Relaxed structures from a DFT study of W on Cu's site at the top of the slip by 1/2[1-10] on (110) in Cu (Fm-3m)

They can include metastable forms and reference structures, such as a clean host or a free molecule. Learned potentials proposed many of the starting structures, and made any amorphous part.

A guest at one site (Cu135W), relaxed in r2SCAN with the slip held:
136
Lattice="5.0568 -7.1514 0 5.0568 7.1514 0 0 -1.7878 21.5596" pbc="T T T"
Cu 3.793 -5.364 0.714
Cu 6.32 -5.364 0.714
Cu 1.264 -1.788 0.71
Cu 3.792 -1.788 0.71
Cu 6.321 -1.788 0.71
Cu 8.849 -1.788 0.71
Cu 3.792 1.789 0.707
Cu 6.321 1.789 0.707
Cu 5.057 -7.152 1.967
Cu 2.528 -3.576 1.972
Cu 5.057 -3.576 1.97
Cu 7.585 -3.576 1.972
Cu 2.528 0.001 1.968
Cu 5.057 0 1.971
Cu 7.586 0.001 1.968
Cu 5.057 3.577 1.968
Cu 3.792 -5.364 3.235
Cu 6.322 -5.364 3.235
Cu 1.266 -1.787 3.232
Cu 3.793 -1.785 3.231
Cu 6.32 -1.785 3.231
Cu 8.848 -1.787 3.232
Cu 3.795 1.785 3.229
Cu 6.319 1.785 3.229
Cu 5.057 -7.151 4.483
Cu 2.528 -3.575 4.49
Cu 5.057 -3.574 4.487
Cu 7.586 -3.575 4.49
Cu 2.529 0 4.49
Cu 5.057 -0.002 4.497
Cu 7.584 0 4.49
Cu 5.057 3.575 4.484
Cu 3.797 -5.368 5.752
Cu 6.316 -5.368 5.752
Cu 1.26 -1.783 5.751
Cu 3.791 -1.791 5.758
Cu 6.323 -1.791 5.758
Cu 8.854 -1.783 5.751
Cu 3.793 1.791 5.753
Cu 6.321 1.791 5.753
Cu 5.057 -7.148 7.026
Cu 2.529 -3.577 6.993
Cu 5.057 -3.581 6.995
Cu 7.584 -3.577 6.993
Cu 2.534 0.001 6.99
Cu 5.057 -0.001 7.007
Cu 7.58 0.001 6.99
Cu 5.057 3.58 6.991
Cu 3.778 -5.359 8.311
Cu 6.335 -5.359 8.311
Cu 1.276 -1.79 8.303
Cu 3.804 -1.808 8.307
Cu 6.31 -1.808 8.307
Cu 8.838 -1.79 8.303
Cu 3.804 1.805 8.304
Cu 6.309 1.805 8.304
Cu 2.588 -0.002 9.437
Cu 7.525 -0.002 9.437
Cu 2.526 -3.574 9.477
Cu 5.057 -3.596 9.465
Cu 7.588 -3.574 9.477
Cu 5.057 -0.001 9.463
Cu 5.057 3.598 9.457
W 5.057 -7.153 9.647
Cu 5.057 1.795 10.947
Cu 2.462 -1.77 10.957
Cu 5.057 -1.79 10.952
Cu 7.652 -1.77 10.957
Cu 2.463 1.771 10.953
Cu 7.651 1.771 10.953
Cu 5.057 -5.232 11.109
Cu 5.057 5.225 11.109
Cu 3.783 0.001 12.108
Cu 6.331 0.001 12.108
Cu 3.767 -3.507 12.172
Cu 6.347 -3.507 12.172
Cu 1.232 -0.001 12.163
Cu 8.881 -0.001 12.163
Cu 3.763 3.507 12.173
Cu 6.35 3.507 12.173
Cu 5.057 -1.762 13.441
Cu 2.51 1.771 13.448
Cu 5.057 1.762 13.437
Cu 7.603 1.771 13.448
Cu 5.057 -5.337 13.502
Cu 2.511 -1.772 13.45
Cu 7.603 -1.772 13.45
Cu 5.057 5.338 13.502
Cu 3.792 -3.56 14.705
Cu 6.322 -3.56 14.705
Cu 1.257 0.001 14.721
Cu 3.786 0 14.686
Cu 6.328 0 14.686
Cu 8.856 0.001 14.721
Cu 3.791 3.559 14.704
Cu 6.323 3.559 14.704
Cu 5.057 -5.356 15.985
Cu 2.524 -1.787 15.964
Cu 5.057 -1.777 15.964
Cu 7.59 -1.787 15.964
Cu 2.523 1.787 15.964
Cu 5.057 1.776 15.96
Cu 7.591 1.787 15.964
Cu 5.057 5.357 15.982
Cu 3.792 -3.568 17.227
Cu 6.322 -3.568 17.227
Cu 1.264 0 17.238
Cu 3.787 0 17.22
Cu 6.326 0 17.22
Cu 8.85 0 17.238
Cu 3.792 3.569 17.225
Cu 6.321 3.569 17.225
Cu 5.057 -5.361 18.49
Cu 2.525 -1.789 18.486
Cu 5.057 -1.784 18.488
Cu 7.588 -1.789 18.486
Cu 2.526 1.789 18.487
Cu 5.057 1.785 18.482
Cu 7.587 1.789 18.487
Cu 5.057 5.361 18.489
Cu 3.793 -3.574 19.748
Cu 6.32 -3.574 19.748
Cu 3.793 0 19.743
Cu 6.321 0 19.743
Cu 3.793 3.574 19.749
Cu 6.321 3.574 19.749
Cu 1.263 0 19.756
Cu 8.851 0 19.756
Cu 5.057 -5.362 21.01
Cu 2.528 -1.788 21.007
Cu 5.057 -1.787 21.012
Cu 7.585 -1.788 21.007
Cu 2.527 1.788 21.008
Cu 5.057 1.787 21.007
Cu 7.586 1.788 21.008
Cu 5.057 5.363 21.006

A guest at one site (Cu135W), relaxed in r2SCAN with the slip held:
136
Lattice="5.0568 -7.1514 0 5.0568 7.1514 0 0 -1.7878 21.5596" pbc="T T T"
Cu 3.793 -5.363 0.708
Cu 6.321 -5.364 0.7
Cu 1.264 -1.787 0.707
Cu 3.792 -1.789 0.709
Cu 6.321 -1.788 0.707
Cu 8.85 -1.789 0.709
Cu 3.792 1.789 0.708
Cu 6.321 1.787 0.712
Cu 5.055 -7.151 1.971
Cu 2.526 -3.579 1.97
Cu 5.056 -3.576 1.972
Cu 7.586 -3.576 1.972
Cu 2.53 0.001 1.971
Cu 5.057 0.002 1.972
Cu 7.585 0.002 1.972
Cu 5.059 3.573 1.97
Cu 3.794 -5.363 3.24
Cu 6.321 -5.364 3.217
Cu 1.264 -1.787 3.23
Cu 3.792 -1.787 3.229
Cu 6.321 -1.788 3.232
Cu 8.85 -1.787 3.229
Cu 3.792 1.788 3.24
Cu 6.321 1.786 3.239
Cu 5.061 -7.145 4.491
Cu 2.528 -3.574 4.491
Cu 5.061 -3.581 4.491
Cu 7.581 -3.581 4.491
Cu 2.524 0.006 4.491
Cu 5.055 -0.002 4.495
Cu 7.586 -0.002 4.495
Cu 5.057 3.577 4.491
Cu 3.792 -1.789 5.737
Cu 8.85 -1.789 5.737
Cu 3.785 -5.363 5.769
Cu 6.321 -5.361 5.761
Cu 1.264 -1.787 5.756
Cu 6.321 -1.788 5.759
Cu 3.8 1.788 5.769
Cu 6.321 1.786 5.762
Cu 5.042 -7.156 7.009
Cu 2.521 -3.572 7.003
Cu 5.041 -3.569 7.013
Cu 7.601 -3.569 7.013
Cu 2.543 -0.005 7.009
Cu 5.064 -0.005 7.008
Cu 7.578 -0.005 7.008
Cu 5.064 3.579 7.003
Cu 1.264 -1.765 8.307
Cu 3.794 -1.788 8.279
Cu 6.321 -1.813 8.313
Cu 8.848 -1.788 8.279
Cu 6.321 1.789 8.308
Cu 3.761 -5.363 8.355
W 6.321 -5.363 8.392
Cu 3.824 1.788 8.355
Cu 4.984 -7.216 9.515
Cu 2.498 -3.554 9.468
Cu 4.984 -3.513 9.523
Cu 7.658 -3.513 9.523
Cu 2.601 -0.065 9.515
Cu 5.087 -0.02 9.474
Cu 7.555 -0.02 9.474
Cu 5.087 3.598 9.468
Cu 5.077 -5.367 10.95
Cu 2.508 1.784 10.95
Cu 2.534 -1.825 11.024
Cu 5.053 -1.749 11.026
Cu 7.589 -1.749 11.026
Cu 5.044 1.79 10.959
Cu 7.598 1.79 10.959
Cu 5.051 5.327 11.024
Cu 3.806 -3.59 12.15
Cu 6.321 -3.572 12.128
Cu 1.264 -0.007 12.134
Cu 3.779 3.561 12.15
Cu 3.781 0.014 12.153
Cu 6.321 0.027 12.155
Cu 8.861 0.014 12.153
Cu 6.321 3.552 12.15
Cu 5.064 -5.363 13.444
Cu 2.521 1.789 13.444
Cu 5.051 1.789 13.445
Cu 7.591 1.789 13.445
Cu 2.525 -1.791 13.462
Cu 5.061 -1.786 13.463
Cu 7.581 -1.786 13.463
Cu 5.06 5.36 13.462
Cu 3.795 -3.578 14.696
Cu 6.321 -3.579 14.693
Cu 1.264 0.003 14.692
Cu 3.791 0.002 14.695
Cu 6.321 0.007 14.703
Cu 8.851 0.002 14.695
Cu 3.79 3.574 14.696
Cu 6.321 3.569 14.699
Cu 5.055 -5.364 15.963
Cu 2.529 -1.789 15.964
Cu 5.057 -1.786 15.966
Cu 7.585 -1.786 15.966
Cu 2.53 1.787 15.963
Cu 5.054 1.788 15.962
Cu 7.588 1.788 15.962
Cu 5.056 5.362 15.964
Cu 3.793 -3.575 17.222
Cu 6.321 -3.577 17.214
Cu 1.264 0.001 17.213
Cu 3.791 0 17.221
Cu 6.321 0 17.227
Cu 8.851 0 17.221
Cu 3.792 3.577 17.222
Cu 6.321 3.575 17.22
Cu 5.058 -5.363 18.485
Cu 2.528 -1.787 18.484
Cu 5.058 -1.789 18.485
Cu 7.584 -1.789 18.485
Cu 2.527 1.788 18.485
Cu 5.058 1.788 18.482
Cu 7.584 1.788 18.482
Cu 5.057 5.364 18.484
Cu 3.792 -3.576 19.745
Cu 6.321 -3.576 19.743
Cu 1.264 0 19.737
Cu 3.792 0 19.743
Cu 8.85 0 19.743
Cu 3.793 3.575 19.745
Cu 6.321 3.577 19.744
Cu 6.321 -0.001 19.752
Cu 5.057 -5.364 21.009
Cu 2.528 -1.787 21.008
Cu 5.056 -1.789 21.008
Cu 7.586 -1.789 21.008
Cu 2.528 1.787 21.009
Cu 5.057 1.789 21.006
Cu 7.585 1.789 21.006
Cu 5.057 5.364 21.008

A guest at one site (Cu135W), relaxed in r2SCAN with the slip held:
136
Lattice="5.0568 -7.1514 0 5.0568 7.1514 0 0 -1.7878 21.5596" pbc="T T T"
Cu 3.791 -5.362 0.704
Cu 6.323 -5.362 0.704
Cu 1.266 -1.789 0.703
Cu 3.792 -1.784 0.709
Cu 6.321 -1.784 0.709
Cu 8.847 -1.789 0.703
Cu 3.794 1.783 0.706
Cu 6.319 1.783 0.706
Cu 5.057 -7.151 1.939
Cu 2.528 -3.575 1.966
Cu 5.057 -3.573 1.965
Cu 7.586 -3.575 1.966
Cu 2.528 0 1.973
Cu 5.057 -0.002 1.98
Cu 7.585 0 1.973
Cu 5.057 3.574 1.964
Cu 3.797 -5.366 3.221
Cu 6.316 -5.366 3.221
Cu 1.26 -1.785 3.222
Cu 3.79 -1.789 3.239
Cu 6.323 -1.789 3.239
Cu 8.854 -1.785 3.222
Cu 3.792 1.788 3.234
Cu 6.321 1.788 3.234
Cu 5.057 -7.148 4.462
Cu 2.528 -3.577 4.477
Cu 5.057 -3.57 4.49
Cu 7.586 -3.577 4.477
Cu 2.533 0 4.497
Cu 5.057 -0.002 4.506
Cu 7.581 0 4.497
Cu 5.057 3.571 4.487
Cu 1.286 -1.813 5.749
Cu 8.828 -1.813 5.749
Cu 3.771 -5.337 5.754
Cu 6.343 -5.337 5.754
Cu 3.802 -1.8 5.771
Cu 6.312 -1.8 5.771
Cu 3.802 1.798 5.766
Cu 6.312 1.798 5.766
W 5.057 -7.151 7.036
Cu 2.528 -3.576 7.028
Cu 5.057 -3.59 7.021
Cu 7.585 -3.576 7.028
Cu 2.561 0.001 7.015
Cu 5.057 0 7.017
Cu 7.553 0.001 7.015
Cu 5.057 3.59 7.016
Cu 3.798 -1.796 8.332
Cu 6.316 -1.796 8.332
Cu 3.797 1.798 8.328
Cu 6.316 1.798 8.328
Cu 3.776 -5.346 8.358
Cu 6.337 -5.346 8.358
Cu 1.283 -1.807 8.351
Cu 8.831 -1.807 8.351
Cu 2.528 -3.575 9.523
Cu 5.057 -3.565 9.492
Cu 7.585 -3.575 9.523
Cu 2.545 0 9.49
Cu 5.057 0.001 9.48
Cu 7.569 0 9.49
Cu 5.057 3.568 9.487
Cu 5.057 -7.156 9.564
Cu 5.057 -5.342 10.992
Cu 2.527 -1.779 10.993
Cu 5.057 -1.782 10.982
Cu 7.587 -1.779 10.993
Cu 2.527 1.779 10.992
Cu 5.057 1.785 10.979
Cu 7.587 1.779 10.992
Cu 5.057 5.338 10.996
Cu 3.793 -3.571 12.143
Cu 6.32 -3.571 12.143
Cu 1.253 0 12.144
Cu 3.792 0.001 12.137
Cu 6.322 0.001 12.137
Cu 8.86 0 12.144
Cu 3.791 3.57 12.144
Cu 6.323 3.57 12.144
Cu 2.526 -1.786 13.448
Cu 7.587 -1.786 13.448
Cu 2.525 1.786 13.448
Cu 5.057 1.784 13.447
Cu 7.588 1.786 13.448
Cu 5.057 -5.362 13.453
Cu 5.057 -1.784 13.451
Cu 5.057 5.363 13.452
Cu 3.792 -3.573 14.693
Cu 6.322 -3.573 14.693
Cu 1.266 0 14.699
Cu 3.791 0 14.69
Cu 6.323 0 14.69
Cu 8.848 0 14.699
Cu 3.792 3.574 14.692
Cu 6.321 3.574 14.692
Cu 5.057 -5.364 15.956
Cu 2.528 -1.789 15.96
Cu 5.057 -1.788 15.961
Cu 7.586 -1.789 15.96
Cu 2.528 1.789 15.961
Cu 5.057 1.788 15.955
Cu 7.585 1.789 15.961
Cu 5.057 5.364 15.954
Cu 3.794 -3.576 17.218
Cu 6.319 -3.576 17.218
Cu 1.263 0.001 17.222
Cu 3.793 0 17.214
Cu 6.321 0 17.214
Cu 8.85 0.001 17.222
Cu 3.793 3.575 17.217
Cu 6.32 3.575 17.217
Cu 5.057 -5.363 18.479
Cu 2.528 -1.788 18.478
Cu 5.057 -1.788 18.485
Cu 7.585 -1.788 18.478
Cu 2.529 1.788 18.48
Cu 5.057 1.787 18.478
Cu 7.585 1.788 18.48
Cu 5.057 5.364 18.471
Cu 3.791 -3.576 19.744
Cu 6.323 -3.576 19.744
Cu 1.263 0 19.743
Cu 3.792 0.001 19.74
Cu 6.322 0.001 19.74
Cu 8.85 0 19.743
Cu 3.793 3.575 19.741
Cu 6.32 3.575 19.741
Cu 5.057 -5.361 21.002
Cu 2.527 -1.787 21.002
Cu 5.057 -1.788 21.007
Cu 7.586 -1.787 21.002
Cu 2.529 1.787 21.004
Cu 5.057 1.786 21.002
Cu 7.585 1.787 21.004
Cu 5.057 5.363 20.992

A guest at one site (Cu135W), relaxed in r2SCAN with the slip held:
136
Lattice="5.0568 -7.1514 0 5.0568 7.1514 0 0 -1.7878 21.5596" pbc="T T T"
Cu 3.759 -5.364 0.714
W 6.321 -5.363 0.716
Cu 1.264 -1.777 0.713
Cu 3.793 -1.788 0.715
Cu 6.321 -1.798 0.716
Cu 8.849 -1.788 0.715
Cu 3.827 1.788 0.714
Cu 6.321 1.788 0.714
Cu 5.034 -7.178 2
Cu 2.52 -3.566 1.981
Cu 5.035 -3.551 2.002
Cu 7.607 -3.551 2.002
Cu 2.551 -0.027 2
Cu 5.066 -0.009 1.986
Cu 7.576 -0.009 1.986
Cu 5.066 3.586 1.981
Cu 6.321 1.789 3.244
Cu 3.788 -5.364 3.252
Cu 6.321 -5.366 3.288
Cu 1.264 -1.793 3.259
Cu 3.793 -1.787 3.274
Cu 6.321 -1.783 3.261
Cu 8.849 -1.787 3.274
Cu 3.797 1.788 3.252
Cu 5.061 -7.15 4.527
Cu 2.53 -3.574 4.511
Cu 5.061 -3.578 4.526
Cu 7.581 -3.578 4.526
Cu 2.524 0.001 4.527
Cu 5.056 -0.001 4.515
Cu 7.586 -0.001 4.515
Cu 5.055 3.577 4.511
Cu 3.793 -5.364 5.78
Cu 6.321 -5.363 5.814
Cu 1.264 -1.791 5.789
Cu 3.793 -1.788 5.788
Cu 6.321 -1.785 5.789
Cu 8.849 -1.788 5.788
Cu 3.792 1.788 5.78
Cu 6.321 1.79 5.772
Cu 5.055 -7.153 7.03
Cu 2.528 -3.58 7.026
Cu 5.054 -3.575 7.031
Cu 7.588 -3.575 7.031
Cu 2.53 -0.002 7.03
Cu 5.059 0.005 7.028
Cu 7.583 0.005 7.028
Cu 5.057 3.571 7.026
Cu 3.792 -5.364 8.338
Cu 1.264 -1.788 8.34
Cu 3.793 -1.787 8.336
Cu 6.321 -1.788 8.339
Cu 8.849 -1.787 8.336
Cu 3.793 1.787 8.338
Cu 6.321 1.788 8.334
Cu 6.321 -5.364 8.35
Cu 5.056 -7.151 9.49
Cu 2.53 -3.574 9.487
Cu 5.056 -3.576 9.49
Cu 7.586 -3.576 9.49
Cu 2.529 0 9.49
Cu 5.056 -0.002 9.491
Cu 7.586 -0.002 9.491
Cu 5.055 3.577 9.487
Cu 5.059 -5.363 10.979
Cu 2.527 -1.788 10.976
Cu 5.06 -1.789 10.976
Cu 7.582 -1.789 10.976
Cu 2.526 1.788 10.979
Cu 5.057 1.788 10.97
Cu 7.585 1.788 10.97
Cu 5.058 5.363 10.976
Cu 3.792 -3.575 12.127
Cu 6.321 -3.576 12.129
Cu 1.264 0 12.121
Cu 3.793 0 12.125
Cu 6.321 0.001 12.134
Cu 8.849 0 12.125
Cu 3.793 3.576 12.127
Cu 6.321 3.575 12.127
Cu 5.058 -5.364 13.438
Cu 2.528 -1.788 13.436
Cu 5.056 -1.788 13.438
Cu 7.586 -1.788 13.438
Cu 2.528 1.787 13.438
Cu 5.056 1.789 13.434
Cu 7.586 1.789 13.434
Cu 5.057 5.363 13.436
Cu 3.792 -3.576 14.679
Cu 6.321 -3.575 14.678
Cu 1.264 0 14.669
Cu 3.791 0.001 14.678
Cu 6.321 0 14.683
Cu 8.851 0.001 14.678
Cu 3.793 3.575 14.679
Cu 6.321 3.575 14.678
Cu 5.055 -5.362 15.946
Cu 2.531 -1.789 15.945
Cu 5.057 -1.784 15.949
Cu 7.585 -1.784 15.949
Cu 2.53 1.789 15.946
Cu 5.059 1.783 15.947
Cu 7.583 1.783 15.947
Cu 5.054 5.362 15.945
Cu 3.792 -3.575 17.202
Cu 6.321 -3.573 17.203
Cu 1.264 0 17.178
Cu 3.792 0 17.21
Cu 6.321 -0.001 17.218
Cu 8.85 0 17.21
Cu 3.793 3.576 17.202
Cu 6.321 3.573 17.201
Cu 5.061 -5.365 18.46
Cu 2.524 -1.786 18.46
Cu 5.054 -1.789 18.476
Cu 7.588 -1.789 18.476
Cu 2.524 1.786 18.46
Cu 5.056 1.789 18.472
Cu 7.586 1.789 18.472
Cu 5.061 5.366 18.46
Cu 3.792 -3.577 19.715
Cu 6.321 -3.57 19.731
Cu 1.264 0.003 19.703
Cu 3.797 0 19.738
Cu 6.321 -0.002 19.746
Cu 8.845 0 19.738
Cu 3.793 3.575 19.715
Cu 6.321 3.571 19.729
Cu 5.035 -5.337 20.99
Cu 2.55 -1.813 20.987
Cu 5.066 -1.798 21.008
Cu 7.576 -1.798 21.008
Cu 2.55 1.815 20.99
Cu 5.066 1.796 21.003
Cu 7.576 1.796 21.003
Cu 5.035 5.339 20.987

A guest at one site (Cu135W), relaxed in r2SCAN with the slip held:
136
Lattice="5.0568 -7.1514 0 5.0568 7.1514 0 0 -1.7878 21.5596" pbc="T T T"
Cu 3.771 -5.391 0.734
Cu 6.342 -5.391 0.734
Cu 1.255 -1.778 0.717
Cu 3.771 -1.762 0.737
Cu 6.342 -1.762 0.737
Cu 8.858 -1.778 0.717
Cu 3.801 1.78 0.722
Cu 6.313 1.78 0.722
Cu 5.057 -7.157 1.993
Cu 2.525 -3.576 1.987
Cu 5.057 -3.579 2.022
Cu 7.588 -3.576 1.987
Cu 2.529 0.001 2.009
Cu 5.057 0.006 1.996
Cu 7.584 0.001 2.009
Cu 5.057 3.577 1.979
Cu 3.797 -5.361 3.266
Cu 6.316 -5.361 3.266
Cu 1.266 -1.787 3.25
Cu 3.797 -1.791 3.265
Cu 6.317 -1.791 3.265
Cu 8.847 -1.787 3.25
Cu 3.792 1.788 3.255
Cu 6.321 1.788 3.255
Cu 5.057 -7.154 4.519
Cu 2.529 -3.576 4.512
Cu 5.057 -3.575 4.543
Cu 7.584 -3.576 4.512
Cu 2.529 -0.001 4.518
Cu 5.057 0.002 4.52
Cu 7.585 -0.001 4.518
Cu 5.057 3.578 4.504
Cu 3.791 -5.365 5.784
Cu 6.322 -5.365 5.784
Cu 1.264 -1.792 5.78
Cu 3.791 -1.787 5.785
Cu 6.323 -1.787 5.785
Cu 8.85 -1.792 5.78
Cu 3.794 1.792 5.783
Cu 6.319 1.792 5.783
Cu 5.057 -7.153 7.028
Cu 2.53 -3.576 7.029
Cu 5.057 -3.575 7.038
Cu 7.583 -3.576 7.029
Cu 2.528 0 7.026
Cu 5.057 0.001 7.029
Cu 7.585 0 7.026
Cu 5.057 3.575 7.022
Cu 3.794 -5.363 8.335
Cu 6.319 -5.363 8.335
Cu 1.265 -1.789 8.333
Cu 3.794 -1.787 8.336
Cu 6.32 -1.787 8.336
Cu 8.848 -1.789 8.333
Cu 3.791 1.787 8.335
Cu 6.322 1.787 8.335
Cu 5.057 -7.154 9.487
Cu 2.528 -3.575 9.49
Cu 5.057 -3.574 9.496
Cu 7.585 -3.575 9.49
Cu 2.528 -0.001 9.487
Cu 5.057 0.003 9.491
Cu 7.586 -0.001 9.487
Cu 5.057 3.573 9.482
Cu 5.057 -5.365 10.964
Cu 2.529 -1.787 10.974
Cu 5.057 -1.785 10.973
Cu 7.584 -1.787 10.974
Cu 2.528 1.787 10.97
Cu 5.057 1.79 10.978
Cu 7.585 1.787 10.97
Cu 5.057 5.36 10.969
Cu 3.794 -3.576 12.126
Cu 6.319 -3.576 12.126
Cu 1.263 -0.001 12.124
Cu 3.792 0.001 12.127
Cu 6.322 0.001 12.127
Cu 8.851 -0.001 12.124
Cu 3.791 3.576 12.125
Cu 6.322 3.576 12.125
Cu 5.057 -5.364 13.422
Cu 2.528 -1.788 13.434
Cu 5.057 -1.786 13.432
Cu 7.585 -1.788 13.434
Cu 2.527 1.788 13.431
Cu 5.057 1.788 13.438
Cu 7.587 1.788 13.431
Cu 5.057 5.362 13.431
Cu 3.791 -3.575 14.676
Cu 6.322 -3.575 14.676
Cu 1.266 -0.001 14.675
Cu 3.793 0.004 14.68
Cu 6.321 0.004 14.68
Cu 8.847 -0.001 14.675
Cu 3.794 3.572 14.678
Cu 6.319 3.572 14.678
Cu 5.057 -5.364 15.917
Cu 2.528 -1.787 15.942
Cu 5.057 -1.785 15.942
Cu 7.586 -1.787 15.942
Cu 2.528 1.788 15.949
Cu 7.586 1.788 15.949
Cu 5.057 5.362 15.94
Cu 5.057 1.786 15.956
Cu 3.797 -3.578 17.194
Cu 6.316 -3.578 17.194
Cu 1.26 0.003 17.195
Cu 3.791 -0.001 17.21
Cu 6.323 -0.001 17.21
Cu 8.854 0.003 17.195
Cu 3.792 3.576 17.206
Cu 6.321 3.576 17.206
Cu 5.057 -5.36 18.438
Cu 2.528 -1.789 18.451
Cu 5.057 -1.782 18.467
Cu 7.586 -1.789 18.451
Cu 2.532 1.788 18.473
Cu 5.057 1.787 18.481
Cu 7.582 1.788 18.473
Cu 5.057 5.358 18.464
Cu 3.771 -3.548 19.726
Cu 6.342 -3.548 19.726
Cu 1.285 -0.026 19.723
Cu 3.801 -0.01 19.743
Cu 6.312 -0.01 19.743
Cu 8.828 -0.026 19.723
Cu 3.801 3.583 19.738
Cu 6.313 3.583 19.738
W 5.057 -5.364 21.01
Cu 2.528 -1.788 21.01
Cu 5.057 -1.797 21.012
Cu 7.585 -1.788 21.01
Cu 2.562 1.788 21.01
Cu 5.057 1.788 21.01
Cu 7.552 1.788 21.01
Cu 5.057 5.373 21.008
